Relaxed structures from a DFT study of these cases:
- bulk polar (Pca21) HfO2; stress-free
- bulk hcp Ti; stress-free
- a shorted capacitor of polar (Pca21) HfO2 (001) between Ti(0001) electrodes; 8 cation planes thick, hcp Ti strained to fit the film, abrupt single-domain model

They can include metastable forms, forms that only their symmetry keeps from distorting, and reference structures, such as a clean host or a free molecule. Many lattices were held, and may come from another functional. Learned potentials proposed many of the starting structures, and made any amorphous part.

A periodic stack of film and electrode (48 Hf, 96 O and 60 Ti atoms), relaxed in r2SCAN+rVV10 with its third lattice vector free:
204
Lattice="5.2214 0 0 0 15.0354 0 -0.5042 -5.392 33.9349" pbc="T T T"
O 3.393 0.641 0.637
O 0.778 1.31 0.654
O 3.394 5.676 0.723
O 0.784 6.25 0.74
O 3.393 10.602 0.673
O 0.784 11.259 0.651
O 4.008 13.253 1.038
O 1.397 13.688 1.034
O 4.042 3.283 1.067
O 1.426 8.637 1.096
O 1.442 3.649 1.181
O 4.048 8.268 1.196
Hf 0.187 2.294 2.413
Hf 2.798 4.636 2.44
Hf 2.801 9.621 2.43
Hf 0.171 12.294 2.365
Hf 2.785 14.653 2.36
Hf 0.191 7.293 2.455
O 4.527 0.595 3.11
O 1.918 1.284 3.13
O 1.913 11.315 3.127
O 4.554 5.608 3.166
O 1.944 6.318 3.18
O 4.525 10.637 3.161
O 3.842 3.247 3.645
O 3.823 13.284 3.621
O 1.214 13.664 3.618
O 1.231 3.647 3.681
O 3.845 8.274 3.707
O 1.235 8.677 3.677
Hf 5.059 -0.398 4.9
Hf 2.453 2.278 4.926
Hf 5.072 4.622 4.947
Hf 2.451 12.311 4.908
Hf 2.455 7.307 4.965
Hf 5.06 9.64 4.953
O 3.321 0.581 5.633
O 0.698 1.295 5.616
O 3.311 5.602 5.638
O 0.702 6.326 5.658
O 3.318 10.629 5.665
O 0.718 11.326 5.659
O 4.009 3.247 6.169
O 1.403 3.645 6.181
O 4.01 8.276 6.223
O 1.398 8.681 6.216
O 4.018 13.27 6.181
O 1.405 13.676 6.176
Hf 2.803 -0.408 7.44
Hf 0.174 2.272 7.429
Hf 2.785 4.625 7.439
Hf 0.19 7.314 7.47
Hf 2.799 9.643 7.475
Hf 0.191 12.314 7.455
O 1.937 1.296 8.112
O 4.552 5.599 8.116
O 4.538 0.576 8.163
O 1.938 6.334 8.159
O 4.545 10.627 8.192
O 1.926 11.327 8.2
O 1.241 -1.359 8.729
O 3.843 3.25 8.667
O 1.231 3.645 8.67
O 3.855 8.277 8.745
O 1.243 8.682 8.745
O 3.849 13.264 8.734
Hf 2.46 2.269 9.92
Hf 5.07 4.628 9.923
Hf 5.052 -0.421 9.987
Hf 2.445 7.325 9.99
Hf 5.068 9.635 10.008
Hf 2.452 12.318 10.007
O 0.697 1.294 10.605
O 3.299 5.596 10.587
O 3.314 0.582 10.698
O 0.693 6.33 10.671
O 3.33 10.632 10.736
O 0.723 11.319 10.753
O 4.003 3.26 11.148
O 1.392 3.633 11.147
O 4.01 -1.774 11.295
O 1.398 -1.357 11.277
O 4.01 8.274 11.272
O 1.399 8.685 11.278
Hf 0.142 2.262 12.395
Hf 2.754 4.637 12.384
Hf 2.809 -0.396 12.534
Hf 0.199 7.299 12.517
Hf 2.812 9.648 12.541
Hf 0.209 12.305 12.558
O 1.881 1.29 13.143
O 4.502 5.598 13.098
O 1.962 6.345 13.139
O 4.554 0.576 13.199
O 4.551 10.626 13.315
O 1.949 11.333 13.324
O 3.774 3.25 13.622
O 1.166 3.65 13.622
O 1.272 -1.338 13.83
O 3.884 8.254 13.805
O 1.28 8.704 13.811
O 3.891 -1.785 13.863
Hf 2.36 2.36 14.921
Hf 4.961 4.559 14.904
Hf 2.409 7.297 15.04
Hf -0.216 -0.393 15.085
Hf -0.161 9.532 15.1
Hf 2.436 12.41 15.134
O 0.676 6.268 15.464
O 3.318 0.678 15.571
O 0.836 1.152 15.939
O 3.406 5.735 15.854
O 3.708 10.923 16.009
O 1.073 11.038 15.968
O 3.863 3.219 16.08
O 1.257 3.71 16.079
O 1.178 -1.45 16.329
O 3.795 8.365 16.317
O 1.193 8.468 16.381
O 3.796 -1.538 16.487
Hf 2.356 0.071 17.28
Hf -0.15 6.814 17.277
Hf 2.49 9.825 17.362
Hf 0.094 2.576 17.506
Hf 2.701 4.412 17.512
Hf -0.14 12.113 17.473
O 0.909 0.963 18.634
O 3.565 6.107 18.58
O 0.848 10.403 18.582
O 0.776 -1.708 18.86
O 0.808 7.617 18.873
O 3.403 8.847 18.872
Ti 4.682 4.507 19.645
Ti 2.011 2.531 19.704
Ti 1.777 6.08 19.797
Ti 1.852 11.853 19.842
Ti 4.389 1.058 19.877
Ti 4.373 10.372 19.878
Ti 1.761 -0.313 20.044
Ti 4.31 7.435 20.07
Ti 1.711 8.963 20.133
Ti 4.453 -1.765 20.223
Ti 0.015 2.796 21.944
Ti 2.705 4.349 21.92
Ti 0.109 5.747 22.109
Ti 0.205 -3.399 22.214
Ti 2.523 -1.724 22.19
Ti 2.755 1.228 22.178
Ti 2.565 7.235 22.184
Ti -0.103 8.864 22.221
Ti 2.811 10.49 22.223
Ti 0.121 -0.075 22.254
Ti 1.73 2.887 24.23
Ti 4.361 -1.763 24.319
Ti 4.371 4.233 24.308
Ti 4.53 1.418 24.435
Ti 1.851 5.752 24.4
Ti 4.419 7.303 24.42
Ti 1.767 8.803 24.371
Ti 1.852 -3.176 24.499
Ti 1.9 -0.298 24.514
Ti 4.46 10.249 24.539
Ti 2.629 1.432 26.517
Ti 0.102 -3.147 26.638
Ti -0.011 -0.29 26.554
Ti 2.747 4.274 26.605
Ti 0.032 5.787 26.594
Ti 0.164 2.901 26.675
Ti 2.711 7.337 26.656
Ti 0.152 8.755 26.733
Ti 2.621 10.24 26.655
Ti 2.79 -1.811 26.767
Ti 1.843 -0.109 28.764
Ti 4.428 1.221 28.774
Ti 4.604 -1.768 28.933
Ti 1.942 2.836 28.916
Ti 1.744 5.74 28.904
Ti 4.353 10.387 28.924
Ti 1.728 -3.392 29.007
Ti 4.362 4.404 28.994
Ti 4.501 7.242 28.972
Ti 1.939 8.797 29
Ti 2.712 -1.684 30.997
Ti 0.191 -0.199 31.01
Ti 2.798 1.266 31.016
Ti 0.097 2.744 31.03
Ti 2.76 7.236 31.091
Ti 0.127 8.849 31.07
Ti 2.754 -4.737 31.249
Ti 0.156 5.794 31.232
Ti -0.013 -3.247 31.276
Ti 2.603 4.306 31.257
O 3.695 -0.224 32.172
O 1.086 1.283 32.188
O 3.448 -3.054 32.361
O 0.847 4.118 32.381
O 0.833 -1.684 32.508
O 3.451 2.773 32.517
Hf 1.929 -3.108 33.812
Hf 4.536 4.232 33.818
Hf 4.636 -0.743 33.901
Hf 2.012 1.887 33.903
Hf 1.974 6.833 33.868
Hf 4.588 9.32 33.862
